Relaxed structures: I4/mmm TiGa3(112) on F-43m BeS(110)

2 cells of TiGa3(112) on 3 of BeS(110), with [11-1] along [001]; the film is strained by −2.7% and −4.6% in the plane and +1.9% along its normal. The learned potential PET-MAD placed the film on the substrate, for up to three pairs of terminations. DFT then relaxed up to 6 Å on each side of the interface, with the rest of the substrate held and the rest of the film rigid, and the same atoms of each slab alone.

The interface (33 Be, 36 Ga, 33 S and 12 Ti atoms), relaxed in r2SCAN+rVV10:
114
Lattice="0 4.8647 0 -10.3196 0 0 0 0 44.8" pbc="T T F"
S -8.602 3.59 6.807
S -5.162 3.59 6.807
S -1.722 3.59 6.807
Be -6.882 4.526 7.298
Be -3.442 4.526 7.298
Be -0.002 4.526 7.298
S -10.318 1.22 8.615
S -6.878 1.22 8.615
S -3.438 1.22 8.615
Be -8.598 2.434 8.557
Be -5.158 2.434 8.557
Be -1.718 2.434 8.557
S -8.599 3.641 10.313
S -5.159 3.641 10.313
S -1.72 3.641 10.313
Be -6.879 4.861 10.343
Be -3.439 4.861 10.343
Be 0.001 4.861 10.343
S -6.88 1.216 12.036
S -3.44 1.216 12.036
S 0 1.216 12.036
Be -8.6 2.432 12.036
Be -5.16 2.432 12.036
Be -1.72 2.432 12.036
Be -6.88 0 13.756
Be -3.44 0 13.756
Be 0 0 13.756
S -8.6 3.648 13.756
S -5.16 3.648 13.756
S -1.72 3.648 13.756
S -6.88 1.216 15.476
S -3.44 1.216 15.476
S 0 1.216 15.476
Be -8.6 2.432 15.476
Be -5.16 2.432 15.476
Be -1.72 2.432 15.476
Be -6.88 0 17.196
Be -3.44 0 17.196
Be 0 0 17.196
S -8.6 3.648 17.196
S -5.16 3.648 17.196
S -1.72 3.648 17.196
S -6.88 1.216 18.916
S -3.44 1.216 18.916
S 0 1.216 18.916
Be -8.6 2.432 18.916
Be -5.16 2.432 18.916
Be -1.72 2.432 18.916
Be -10.316 0.002 20.638
Be -6.881 0.008 20.631
Be -3.444 0.001 20.637
S -1.72 3.65 20.605
S -8.602 3.661 20.628
S -5.159 3.661 20.626
S -6.881 1.3 22.326
Be -1.722 2.35 22.25
Be -8.612 2.457 22.346
Be -5.149 2.453 22.341
S -10.306 1.212 22.372
S -3.456 1.21 22.369
S -1.724 3.584 23.861
Be -6.877 0.089 23.951
S -5.228 3.744 24.008
S -8.534 3.751 24.016
Be -3.371 4.781 24.044
Be -0.079 4.783 24.047
Ga -3.029 1.042 26.223
Ga -0.441 1.044 26.224
Ti -6.895 3.492 26.24
Ga -4.3 3.279 26.346
Ti -1.733 3.557 26.284
Ga -9.488 3.282 26.352
Ga -5.654 1.05 26.453
Ga -8.142 1.054 26.474
Ga -1.736 0.021 28.544
Ti -9.467 4.785 28.641
Ga -6.895 4.789 28.633
Ti -4.326 4.784 28.636
Ga -8.198 2.362 28.746
Ga -5.596 2.359 28.736
Ga -3.04 2.364 28.666
Ga -0.434 2.364 28.667
Ti -1.737 1.234 30.94
Ga -9.48 1.212 30.982
Ti -6.896 1.222 30.972
Ga -4.313 1.212 30.98
Ga -8.173 3.668 30.996
Ga -5.619 3.666 30.994
Ga -3.007 3.667 30.956
Ga -0.467 3.668 30.957
Ga -8.196 0.111 33.279
Ga -5.595 0.112 33.279
Ga -3.037 0.111 33.279
Ga -0.435 0.112 33.279
Ti -9.477 2.543 33.279
Ga -6.898 2.541 33.281
Ti -4.317 2.543 33.279
Ga -1.738 2.541 33.281
Ga -8.166 1.437 35.593
Ga -5.62 1.437 35.588
Ga -3.006 1.437 35.593
Ga -0.46 1.437 35.588
Ga -9.471 3.793 35.565
Ga -4.311 3.793 35.565
Ti -6.892 3.892 35.626
Ti -1.733 3.892 35.626
Ti -9.474 0.312 37.739
Ti -4.314 0.312 37.739
Ga -8.217 2.802 37.932
Ga -5.565 2.793 37.917
Ga -3.057 2.802 37.932
Ga -0.405 2.793 37.917
Ga -6.894 0.465 38.056
Ga -1.734 0.465 38.056

The strained slab of I4/mmm TiGa3(112) alone (36 Ga and 12 Ti atoms), relaxed in r2SCAN+rVV10:
48
Lattice="0 4.8647 0 -10.3196 0 0 0 0 25.6" pbc="T T F"
Ga -9.48 3.478 6.745
Ga -4.321 3.478 6.745
Ga -8.152 1.09 6.983
Ga -5.649 1.089 6.983
Ga -2.992 1.09 6.983
Ga -0.489 1.089 6.982
Ti -6.901 3.544 7.152
Ti -1.741 3.544 7.152
Ga -6.9 0.076 9.339
Ga -1.741 0.076 9.339
Ga -8.211 2.443 9.313
Ga -5.59 2.442 9.312
Ga -3.051 2.443 9.313
Ga -0.43 2.442 9.312
Ti -9.48 4.849 9.285
Ti -4.321 4.849 9.285
Ga -9.481 1.283 11.637
Ga -4.321 1.283 11.637
Ga -8.171 3.728 11.643
Ga -5.631 3.728 11.643
Ga -3.011 3.728 11.643
Ga -0.471 3.728 11.643
Ti -6.901 1.304 11.664
Ti -1.741 1.304 11.664
Ga -5.6 0.186 13.95
Ga -0.44 0.186 13.95
Ti -9.483 2.617 13.95
Ti -4.323 2.617 13.95
Ga -8.202 0.185 13.95
Ga -3.042 0.185 13.95
Ga -6.904 2.615 13.951
Ga -1.744 2.615 13.951
Ga -9.476 3.868 16.236
Ga -4.317 3.868 16.236
Ga -8.171 1.512 16.264
Ga -5.625 1.511 16.259
Ga -3.011 1.512 16.264
Ga -0.465 1.511 16.259
Ti -6.898 3.967 16.297
Ti -1.738 3.967 16.297
Ti -9.48 0.387 18.41
Ti -4.32 0.387 18.41
Ga -8.222 2.877 18.604
Ga -5.57 2.868 18.588
Ga -3.062 2.877 18.604
Ga -0.41 2.868 18.588
Ga -6.899 0.54 18.728
Ga -1.739 0.54 18.728
